Relaxed structures: β-Al0.5In0.25Ga1.25O3/β-Al0.5Ga1.5O3 on β-In0.25Ga1.75O3(010)

Each layer is strained to the substrate's lattice, and an alloy is one ordered cell. In a superlattice, the layers' middles were held while the interfaces relaxed.

Bulk beta-Al0.5Ga1.5O3, strained in its (010) plane (Al0.5Ga1.5O3), relaxed in r2SCAN:
{"group": "P2/m", "cell": {"a": 5.861, "b": 2.962, "c": 12.436, "beta": 103.32}, "sites": [["Al", "2m", 0.3151, 0, 0.6557], ["Ga", "2m", 0.2027, 0, 0.9077], ["Ga", "2n", 0.2029, 0.5, 0.4102], ["Ga", "2n", 0.3218, 0.5, 0.161], ["O", "2m", 0.1108, 0, 0.1648], ["O", "2m", 0.2588, 0, 0.5001], ["O", "2m", 0.4267, 0, 0.82], ["O", "2n", 0.1144, 0.5, 0.6586], ["O", "2n", 0.2594, 0.5, 0.9973], ["O", "2n", 0.4428, 0.5, 0.3298]]}

A superlattice of the two layers (14 Al, 39 Ga, 3 In and 84 O atoms), relaxed in r2SCAN:
140
Lattice="5.861 0 0 -2.866 12.1013 0 0 0 20.9729" pbc="T T T"
O 0.102 6.043 -0.002
Ga -0.037 7.985 0.008
Al 3.005 4.121 0.052
Ga 1.405 1.908 1.434
Ga 1.593 10.181 1.441
O 4.335 0.041 1.459
O 1.639 3.97 1.472
O 4.198 4.124 1.507
Ga 0.002 4.955 1.482
Ga 2.968 7.114 1.475
O -1.256 7.994 1.53
O 1.368 8.14 1.509
O -1.344 12.046 1.458
O 0.181 1.984 2.939
O 2.812 10.126 2.947
Ga 4.406 1.112 2.951
O 2.839 2.17 2.952
Al 3.019 4.149 2.979
O 2.898 6.038 2.962
O 0.082 6.053 2.956
Al -0.029 7.95 2.975
O 0.153 9.928 2.956
Ga -1.409 10.984 2.955
O 4.333 0.032 4.442
Ga 1.425 1.948 4.442
O 1.65 3.991 4.442
O 4.212 4.132 4.442
Ga 0.014 4.964 4.442
Ga 2.981 7.137 4.442
O -1.217 7.969 4.442
O 1.345 8.111 4.442
Ga 1.57 10.153 4.442
O -1.338 12.069 4.442
Ga 4.408 1.117 5.923
O 0.177 1.994 5.923
O 2.844 2.178 5.923
Al 3.027 4.167 5.923
O 2.912 6.049 5.923
O 0.083 6.052 5.923
Al -0.032 7.934 5.923
O 0.151 9.923 5.923
O 2.818 10.107 5.923
Ga -1.413 10.984 5.923
O 4.341 0.042 7.411
Ga 1.413 1.918 7.428
O 1.647 3.983 7.397
O 4.215 4.127 7.371
Ga 0.011 4.973 7.405
Ga 2.98 7.133 7.409
O -1.221 7.973 7.394
O 1.35 8.12 7.4
Ga 1.577 10.173 7.415
O -1.335 12.058 7.407
Al 3.012 4.129 8.816
Ga 4.405 1.113 8.909
O 2.818 2.134 8.923
O 2.904 6.046 8.905
O 0.105 6.092 8.869
Al -0.017 7.978 8.854
O 0.158 9.945 8.879
O 2.823 10.118 8.907
Ga -1.408 10.993 8.905
O 0.211 1.909 8.951
O 1.562 3.878 10.247
O 4.302 4.085 10.162
Ga 0.038 4.978 10.324
Ga 2.991 7.207 10.343
O -1.217 8.03 10.311
O 1.367 8.168 10.332
O 4.33 0.017 10.384
Al 1.386 1.865 10.411
Ga 1.596 10.185 10.413
O -1.357 12.071 10.393
In 3.025 4.143 11.819
Ga 4.392 1.041 11.907
O 0.194 1.869 11.895
O 2.732 1.959 11.887
O 0.116 6.016 11.861
O 2.937 6.261 11.909
Ga -0.018 7.996 11.853
O 0.195 10.022 11.919
Ga -1.42 11.01 11.903
O 2.802 10.138 11.956
Al 1.337 1.823 13.414
O 1.495 3.813 13.381
O 4.406 4.015 13.372
Ga 0.061 5.009 13.401
Ga 3.001 7.315 13.404
O -1.197 8.089 13.391
O 1.399 8.27 13.398
Al 1.582 10.201 13.418
O -1.379 12.055 13.409
O 1.461 12.061 13.395
Ga 4.367 1.005 14.911
O 0.177 1.809 14.911
O 2.717 1.927 14.911
In 2.999 4.117 14.911
O 0.159 6.077 14.911
O 2.952 6.269 14.911
Ga 0.013 8.053 14.911
O 0.217 10.054 14.911
O 2.766 10.156 14.911
Ga -1.434 10.987 14.911
Al 1.322 1.792 16.427
O 1.477 3.807 16.427
O 4.412 4.031 16.427
Ga 0.06 5.025 16.427
Ga 3.007 7.31 16.427
O -1.201 8.109 16.427
O 1.41 8.282 16.427
Al 1.591 10.215 16.427
O -1.387 12.03 16.427
O 1.459 12.059 16.427
Ga 4.382 1.01 17.936
O 0.179 1.855 17.938
O 2.726 1.945 17.936
O 2.927 6.246 17.913
O 2.765 10.169 17.927
Ga -1.431 10.993 17.944
In 3.021 4.125 17.992
O 0.113 6.021 17.975
Ga -0.003 8.011 17.962
O 0.211 10.04 17.951
Al 1.375 1.861 19.424
O 1.4 8.232 19.447
Al 1.578 10.19 19.418
O -1.359 12.08 19.437
O 1.459 12.068 19.449
Ga 0.028 4.956 19.5
Ga 2.974 7.203 19.476
O -1.245 8.046 19.462
O 1.556 3.863 19.575
O 4.284 4.079 19.663
Ga 4.394 1.085 20.916
O 0.197 1.895 20.88
O 2.812 2.122 20.91
O 2.9 6.056 20.93
O 0.188 10.006 20.906
O 2.793 10.139 20.872
Ga -1.426 10.998 20.92
